Relaxed structures: amorphous Hf61Zr20Si19 oxynitride with 26% N

A learned potential made each cell by melting and quenching, and DFT then relaxed it at 0 K.

A cell of the glass, with its volume free (Hf21N16O46Si7Zr7), relaxed in r2SCAN+rVV10:
97
Lattice="10.5735 0 0 0 10.5735 0 0 0 10.5735" pbc="T T T"
O 8.322 2.259 0.083
Hf 1.063 4.479 0.125
Hf 6.421 9.258 0.063
Hf 0.391 8.535 0.441
Si 5.653 5.96 0.696
O 2.985 2.197 0.835
N 0.289 2.393 0.843
O 9.559 4.61 0.751
O 5.401 7.618 0.838
Si 2.853 9.536 0.837
O 4.347 10.102 0.766
O 1.625 0.069 0.915
N 5.644 2.597 0.915
O 1.057 6.441 0.907
Si 9.315 2.992 1.119
Hf 8.977 6.509 1.582
O 7.097 10.508 1.628
N 4.305 5.571 1.655
N 6.999 5.61 1.745
O 7.609 8.072 1.748
O 2.073 4.278 1.876
O 2.27 8.435 1.891
Hf 4.106 3.576 1.98
Hf 1.583 1.773 2.323
N 10.172 8.412 2.328
Hf 2.48 6.316 2.383
Hf 6.612 1.661 2.529
N 8.531 2.752 2.681
Hf 5.743 7.211 3.025
Hf 8.384 9.429 3.006
O 10.193 0.4 3.059
O 2.689 0.101 3.221
O 5.657 3.584 3.311
O 9.275 5.659 3.394
Hf 7.485 4.608 3.535
O 3.075 2.642 3.618
O 3.814 7.406 3.658
Zr 1.086 9.451 3.661
Si 9.469 1.727 3.8
O 0.349 2.702 3.754
O 6.371 8.892 3.939
O 7.92 0.706 3.95
O 1.312 5.717 3.984
O 5.449 1.208 4.25
N 6.688 6.166 4.597
O 3.621 5.038 4.693
O 8.82 8.254 4.67
Hf 10.199 6.757 4.892
Zr 3.563 0.712 5.009
Zr 1.814 3.893 4.986
N 1.244 8.078 5.045
O 1.297 0.554 5.284
Hf 4.943 3.698 5.3
N 7.107 3.302 5.433
O 9.397 1.465 5.479
Zr 2.937 6.974 5.561
Zr 6.893 8.083 5.745
Hf 7.065 1.164 5.865
N 3.374 2.585 6.208
O 4.962 7.57 6.246
O 3.395 9.665 6.171
Si 0.269 1.295 6.295
O 0.579 2.916 6.354
N 9.326 5.811 6.483
O 7.557 9.853 6.536
N 1.643 5.283 6.609
Zr 7.409 4.924 6.688
O 5.194 0.986 6.788
O 5.289 4.897 6.953
Si 4.032 1.856 7.622
Hf 10.293 4.237 7.629
O 7.081 6.908 7.576
O 9.777 8.512 7.558
N 0.06 0.711 7.828
O 7.804 1.461 7.799
N 2.941 7.223 7.819
Hf 5.029 6.623 8.112
Hf 3.389 9.278 8.126
Si 1.965 5.88 8.179
N 8.298 4.11 8.343
Zr 8.866 10.219 8.276
Hf 8.983 7.05 8.437
N 3.065 0.854 8.695
O 4.967 2.691 8.719
O 0.345 5.876 8.801
O 5.076 8.607 8.9
O 0.732 3.178 9.065
Hf 7.076 2.632 9.225
O 7.816 8.734 9.34
O 2.627 5.056 9.422
Hf 0.944 1.192 9.626
O 6.257 0.505 9.719
O 5.785 5.592 9.716
O 2.329 8.878 9.974
O 10.129 10.156 10.053
Hf 4.512 1.366 10.332
O 9.52 7.294 10.379

A cell of the glass, with its volume free (Hf22N16O46Si6Zr7), relaxed in r2SCAN+rVV10:
97
Lattice="10.499 0 0 0 10.499 0 0 0 10.499" pbc="T T T"
Si 8.974 1.19 0.03
O 3.07 2.9 0.057
O 6.776 8.994 0.331
N 10.488 0.456 0.372
Hf 9.71 4.225 0.838
O 6.028 1.216 0.981
Hf 1.932 1.35 1.023
Zr 7.575 7.003 1.041
Hf 2.493 8.081 1.035
Zr 4.816 10.04 1.113
Hf 4.875 2.91 1.227
O 6.757 4.089 1.243
Hf 2.452 4.811 1.256
O 0.577 5.9 1.308
O 8.243 0.65 1.405
O 1.047 3.339 1.676
N 9.008 8.155 1.942
O 3.698 1.302 2.092
O 5.937 6.756 2.162
O 8.647 5.612 2.352
O 2.836 6.502 2.399
Hf 9.78 10.011 2.377
Si 7 0.895 2.533
O 3.787 8.985 2.501
O 9.156 3.122 2.624
N 3.988 4.156 2.587
N 1.089 8.637 2.551
O 0.824 0.986 2.81
Hf 10.294 6.903 2.864
O 5.948 10.183 2.948
O 6.479 2.358 3.12
Hf 7.473 4.112 3.157
Hf 4.529 6.315 3.439
O 8.262 0.444 3.632
Hf 0.382 2.748 3.641
O 0.355 4.876 4.192
Si 1.293 9.081 4.182
O 5.863 4.887 4.289
Hf 4.322 9.941 4.324
Hf 4.124 3.189 4.539
N 10.123 9.216 4.59
O 2.298 10.246 4.754
N 4.736 1.338 4.925
O 2.141 2.817 4.87
N 4.669 7.784 5.014
O 1.695 7.748 5.118
O 8.148 3.951 5.229
O 3.166 5.316 5.2
N 10.135 1.921 5.444
Hf 8.842 0.176 5.565
O 6.941 10.051 5.934
Hf 1.326 4.677 5.972
Si 8.993 2.929 6.232
Zr 6.411 4.72 6.269
O 8.959 6.743 6.281
Hf 3.206 6.924 6.426
N 4.97 3.342 6.505
Zr 10.452 7.942 6.46
O 4.46 9.941 6.524
Hf 5.899 8.497 6.611
Zr 1.803 1.266 6.667
O 7.832 1.864 6.697
Zr 5.623 1.286 6.8
O 6.401 6.582 6.918
O 9.766 9.828 7.129
O 9.98 3.821 7.256
N 1.317 6.329 7.276
N 2.009 3.347 7.444
O 1.844 9.688 7.672
O 4.037 5.432 7.78
O 3.612 1.326 7.898
O 7.64 4.573 7.864
O 4.259 7.927 7.92
Hf 8.146 6.592 8.229
O 7.315 8.492 8.266
N 0.55 1.446 8.352
Si 0.588 3.128 8.389
Hf 3.944 3.423 8.444
O 9.872 7.8 8.5
Hf 3.641 9.835 8.651
O 5.844 2.584 8.821
O 5.713 10.359 8.797
Hf 0.204 9.923 9.006
O 8.4 0.1 9.368
Zr 0.654 6.415 9.438
Si 7.062 9.644 9.38
Hf 4.535 6.469 9.458
Hf 7.036 3.963 9.683
O 0.642 4.155 9.677
O 6.574 6.308 9.71
O 4.86 4.459 10.108
N 8.989 5.779 10.061
O 1.044 8.336 10.144
N 8.721 2.797 10.179
N 2.655 6.217 10.254
O 4.295 8.336 10.377
N 2.891 10.351 10.497

A cell of the glass, with its volume free (Hf21N16O46Si7Zr7), relaxed in r2SCAN+rVV10:
97
Lattice="10.6955 0 0 0 10.6955 0 0 0 10.6955" pbc="T T T"
O 4.019 1.269 0.094
N 9.808 7.496 0.152
N 2.066 10.224 0.178
Hf 0.936 8.512 0.429
O 7.987 9.419 0.703
Zr 10.033 3.107 0.816
N 5.892 3.772 0.816
O 3.104 3.936 0.79
O 8.609 4.786 0.804
O 4.678 9.394 0.769
Si 3.565 10.602 0.816
Hf 2.216 5.741 0.905
O 4.235 6.153 0.926
N 8.576 1.779 0.969
Hf 4.384 2.54 1.607
O 6.779 7.057 1.56
O 2.564 7.895 1.791
Zr 4.916 7.782 1.886
Hf 8.698 7.842 1.944
Hf 7.677 0.322 1.979
O 5.962 1.197 2.124
Hf 6.989 4.971 2.133
O 3.371 0.366 2.414
O 1.084 5.991 2.522
N 0.096 8.343 2.535
O 10.296 3.624 2.794
O 8.558 6.178 3.246
Si 1.682 7.706 3.197
O 4.421 2.836 3.542
N 8.261 9.214 3.503
N 7.464 3.621 3.571
O 7.928 1.081 3.849
O 5.697 5.77 3.783
Zr 10.332 5.505 3.864
N 4.826 8.513 3.877
O 2.724 6.771 4.096
O 10.513 0.586 4.235
Hf 6.096 2.063 4.204
Hf 9.341 2.436 4.204
O 1.801 9.084 4.203
Hf 3.569 10.193 4.179
Hf 10.228 9.293 4.324
O 1.146 2.58 4.678
O 5.315 0.223 4.766
Hf 6.695 9.154 4.884
O 10.49 7.287 5.127
O 9.318 4.293 5.226
Zr 7.155 5.027 5.183
Hf 4.373 6.752 5.155
O 1.091 5.15 5.376
Si 1.762 3.72 5.646
O 7.101 7.333 5.717
O 3.325 3.746 5.849
O 6.363 3.128 5.92
O 2.713 0.264 5.988
Hf 0.721 1.146 6.134
N 7.289 10.477 6.319
N 9.364 1.851 6.442
O 5.413 5.455 6.471
N 10.274 10.066 6.562
O 4.863 8.073 6.702
Hf 0.789 6.658 6.826
Si 8.784 0.285 6.925
O 2.831 6.54 6.85
O 0.977 3.115 7.007
O 7.936 5.225 7.133
Zr 4.788 3.545 7.227
O 4.578 1.441 7.435
Hf 9.4 3.837 7.356
Si 3.249 0.486 7.566
O 1.582 8.55 7.577
Hf 6.565 6.811 7.71
Si 0.125 9.203 7.931
O 9.878 7.856 7.978
N 0.125 5.224 8.117
Hf 6.157 10.588 8.063
Hf 3.483 7.835 8.229
N 1.8 1.007 8.281
O 3.996 9.894 8.274
O 8.43 10.631 8.506
O 6.667 8.733 8.635
O 6.087 4.027 8.817
N 3.33 4.063 8.76
Zr 1.474 3.49 9.03
O 4.903 6.603 9.003
N 9.138 3.461 9.347
O 7.869 6.709 9.281
O 6.461 1.214 9.452
N 0.006 9.834 9.513
Hf 8.549 8.755 9.559
Si 1.15 0.441 9.788
Hf 9.54 5.718 9.804
O 2.08 7.156 10.037
Hf 4.709 4.825 10.076
Zr 7.3 2.797 10.166
O 0.737 1.924 10.444
O 0.672 4.695 10.671

A cell of the glass, with its volume free (Hf21N16O46Si7Zr7), relaxed in r2SCAN+rVV10:
97
Lattice="10.6986 0 0 0 10.6986 0 0 0 10.6986" pbc="T T T"
Hf 3.056 3.369 0.114
Zr 0.477 5.308 0.088
N 3.409 9.592 0.182
O 6.114 0.993 0.28
Hf 10.564 1.006 0.346
Hf 5.553 5.648 0.308
O 0.28 9.603 0.592
Si 9.496 9.004 0.708
O 8.639 10.447 0.835
N 9.672 2.754 0.973
O 4.223 7.145 1.003
O 6.344 8.966 1.076
O 4.372 4.5 1.445
N 1.124 6.971 1.386
Hf 8.049 3.912 1.543
N 1.631 4.036 1.59
Si 5.53 1.533 1.722
N 3.877 1.981 1.683
O 9.73 5.285 1.726
Zr 4.382 9.032 1.915
N 6.729 5.6 2.126
Hf 2.793 5.825 2.111
O 8.999 8.205 2.093
O 0.781 1.34 2.282
N 6.56 2.721 2.415
O 5.555 0.167 2.715
Zr 0.123 3.323 2.683
Hf 10.511 6.737 2.892
Zr 7.436 9.874 2.88
Hf 2.59 1.319 3.051
O 2.651 10.029 3.101
O 8.413 0.756 3.372
Hf 5.416 4.286 3.397
N 3.141 7.577 3.415
O 5.73 8.207 3.382
Hf 7.224 6.902 3.62
O 8.83 3.819 3.703
O 3.489 4.759 3.816
O 0.516 8.48 4.034
N 0.589 5.202 4.084
Si 2.136 8.77 4.056
Zr 7.619 2.208 4.493
O 1.715 2.628 4.522
O 9.052 6.605 4.517
O 5.859 5.957 4.68
N 7.794 8.944 4.699
O 5.949 3.205 4.968
Hf 4.553 7.569 5.036
O 3.4 0.964 5.131
Hf 2.215 4.806 5.392
O 5.165 9.656 5.437
Hf 9.639 4.817 5.489
Hf 9.643 8.643 5.507
N 2.687 9.065 5.685
O 7.364 0.784 6.012
Si 2.442 2.082 5.954
O 8.995 2.874 6.005
Si 3.802 10.312 6.028
O 3.019 6.468 6.08
O 10.354 10.303 6.293
N 3.273 3.397 6.587
O 0.54 4.363 6.669
O 0.127 7.367 6.694
Hf 6.841 9.592 6.747
O 5.681 7.589 6.79
N 1.473 1.405 7.12
O 8.677 5.745 7.147
O 8.509 8.541 7.259
Hf 2.025 7.842 7.38
O 4.108 0.087 7.528
Si 0.458 0.102 7.634
Hf 8.308 1.732 7.635
O 6.727 3.13 7.917
Hf 4.704 3.136 8.047
Hf 0.446 2.937 8.143
O 7.311 0.192 8.384
Hf 9.632 7.251 8.421
Si 5.272 7.525 8.376
N 1.491 9.643 8.383
O 9.212 3.374 8.586
N 10.102 1.009 8.684
Hf 7.792 4.752 8.704
N 3.62 7.509 8.666
O 5.984 8.937 8.79
O 6.234 6.363 9.101
O 0.848 7.011 9.17
Hf 2.949 0.139 9.338
O 3.915 1.969 9.368
O 1.382 3.874 9.536
O 4.516 4.391 9.52
O 9.313 5.73 9.715
O 8.876 8.439 10.006
Zr 6.972 10.066 10.221
O 1.689 1.424 10.346
Zr 2.433 7.785 10.412
O 7.058 4.275 10.535
O 2.615 5.629 10.678

A cell of the glass, with its volume free (Hf22N16O46Si6Zr7), relaxed in r2SCAN+rVV10:
97
Lattice="10.7294 0 0 0 10.7294 0 0 0 10.7294" pbc="T T T"
N 7.441 6.882 0.274
Hf 8.419 5.105 0.517
O 6.955 9.399 0.484
O 3.722 0.876 0.619
N 6.682 1.16 0.681
O 4.172 6.562 0.663
O 4.552 9.075 0.672
Zr 0.131 9.397 0.748
O 0.822 0.583 1.058
N 4.429 3.517 1.198
Hf 10.692 2.453 1.356
O 7.343 3.67 1.371
Zr 5.932 7.623 1.43
O 2.021 9.035 1.557
O 10.109 4.575 1.683
O 1.882 4.996 1.82
Hf 7.761 10.585 2.007
Hf 3.828 5.174 2.146
Hf 5.954 2.438 2.158
O 9.211 1.446 2.318
Zr 2.663 0.542 2.363
O 9.674 9.703 2.387
Si 0.517 5.449 2.499
O 5.662 6.004 2.756
N 0.226 7.072 2.872
O 6.694 8.796 2.981
N 1.279 2.088 3.054
O 4.092 1.753 3.244
O 3.306 7.046 3.251
N 6.606 0.719 3.406
O 8.31 6.183 3.369
Hf 1.775 8.229 3.46
O 3.792 9.9 3.715
Hf 10.349 0.526 3.789
O 6.198 3.551 3.99
O 0.353 4.841 4.088
O 1.4 10.251 4.064
N 3.292 4.34 4.355
Hf 6.782 5.443 4.363
Hf 5.791 9.907 4.358
Zr 9.732 6.393 4.678
Hf 1.374 3.213 4.849
O 10.25 2.201 4.892
Hf 4.6 2.719 4.893
Zr 3.611 6.235 5.147
O 9.343 10.421 5.264
O 1.84 7.553 5.393
O 5.639 6.62 5.522
Hf 3.019 10.534 5.623
O 9.322 7.917 5.774
O 2.631 1.958 5.884
N 8.311 5.05 5.873
N 4.843 0.846 6.107
Hf 8.968 3.095 6.124
O 4.186 8.825 6.125
N 6.932 9.397 6.136
O 7.483 1.832 6.177
Si 8.654 9.31 6.211
O 4.848 3.801 6.689
O 0.291 3.594 6.866
N 3.255 6.092 7.147
N 1.872 10.012 7.163
Hf 6.564 0.471 7.267
Hf 2.158 7.913 7.395
Hf 5.548 7.922 7.39
Hf 3.973 2.123 7.734
Si 4.31 4.968 7.838
O 9.107 9.609 7.82
O 0.413 7.19 7.956
O 7.625 7.399 8.048
O 8.671 3.343 8.08
Zr 7.856 5.4 8.056
O 5.682 5.862 8.104
Si 1.495 0.087 8.601
N 0.078 1.059 8.581
O 8.043 0.973 8.702
O 3.793 8.173 8.747
Si 9.436 0.173 8.816
O 6.179 9.467 8.759
N 5.522 1.49 8.899
Hf 10.603 3.315 8.857
N 3.639 3.845 8.904
O 2.667 1.211 8.965
N 9.758 5.335 9.421
Si 0.069 6.691 9.46
O 7.136 4.475 9.709
O 1.506 9.575 9.732
Hf 7.995 8.438 9.761
Zr 7.319 2.485 9.942
O 1.482 6.739 10.276
O 9.94 7.859 10.276
O 9.279 10.218 10.308
Hf 5.391 10.659 10.396
O 9.324 2.739 10.502
Hf 3.162 2.781 10.549
O 1.175 3.138 10.497
Hf 3.03 8.011 10.603

A cell of the glass, with its volume free (Hf21N16O46Si7Zr7), relaxed in r2SCAN+rVV10:
97
Lattice="10.762 0 0 0 10.762 0 0 0 10.762" pbc="T T T"
O 7.044 3.983 0.071
N 9.967 0.202 0.235
Zr 2.382 6.563 0.318
O 3.997 7.959 0.391
O 7.228 10.033 0.722
Si 6.199 2.758 0.774
O 1.174 2.2 0.896
Hf 2.793 3.438 0.903
O 1.474 9.847 1.313
N 9.324 5.601 1.39
N 7.396 1.835 1.545
O 4.891 3.364 1.545
O 1.208 4.864 1.696
O 0.734 7.469 1.702
Hf 8.737 3.537 1.774
O 4.09 9.914 1.802
O 3.752 5.891 1.884
Si 0.053 5.976 2.111
Zr 0.427 0.62 2.215
Hf 4.536 7.809 2.326
Hf 7.211 10.72 2.529
O 6.301 8.685 2.744
O 10.321 2.886 2.831
O 2.515 0.972 2.933
O 9.253 0.081 2.981
Si 3.915 0.179 3.013
O 2.818 3.54 3.023
O 5.377 0.956 3.109
O 7.506 4.059 3.225
Hf 4.518 4.61 3.382
Hf 1.062 8.178 3.716
Hf 0.964 3.987 3.799
N 0.247 5.999 3.796
O 5.38 6.473 3.804
O 3.091 7.939 3.772
N 0.586 10.179 4.023
O 9.503 8.267 4.227
Zr 7.231 7.866 4.371
O 7.68 9.91 4.491
Si 9.511 9.974 4.458
O 3.905 10.397 4.561
O 1.035 2.229 5.029
O 5.389 3.607 5.019
O 3.196 5.133 4.972
O 7.788 6 5.137
Hf 2.122 0.494 5.168
Zr 5.463 1.435 5.152
Hf 7.866 3.888 5.174
N 7.433 1.922 5.426
N 9.972 4.238 5.629
Hf 4.122 7.038 5.584
O 0.977 7.877 5.646
O 3.548 1.982 5.712
Zr 10.118 6.485 5.815
N 5.978 7.994 5.962
N 9.54 10.553 6.081
O 5.828 0.097 6.625
Hf 3.868 3.816 6.596
Hf 0.164 2.876 6.712
O 4.891 5.584 6.883
N 1.545 10.324 6.86
Hf 7.813 0.615 6.968
Hf 6.903 6.325 7.071
N 8.745 7.372 7.067
O 1.895 3.749 7.239
N 3.647 8.231 7.157
O 7.488 4.376 7.292
Si 10.701 10.476 7.288
O 0.871 6.382 7.41
Hf 1.73 8.333 7.599
Hf 5.412 9.168 7.693
O 10.458 1.213 7.98
O 4.578 2.577 8.092
O 10.383 9.28 8.444
O 7.907 1.964 8.474
O 10.356 3.691 8.614
O 6.407 7.599 8.604
N 7.471 10.1 8.62
Hf 1.071 5.039 8.82
Hf 8.342 8.308 8.799
Hf 8.262 3.829 9.141
O 4.402 10.654 9.114
Si 4.509 1.552 9.33
O 8.482 5.874 9.465
O 1.52 0.057 9.744
N 2.048 8.319 9.72
Hf 0.265 1.597 9.99
N 2.676 4.794 10.089
N 0.338 6.366 10.163
Zr 7.968 0.672 10.328
O 5.864 1.728 10.269
O 3.372 1.871 10.439
O 9.288 2.72 10.619
Zr 0.252 9.044 10.555
Hf 3.111 9.864 10.63
Si 9.491 6.371 10.652
O 9.138 8.015 10.7
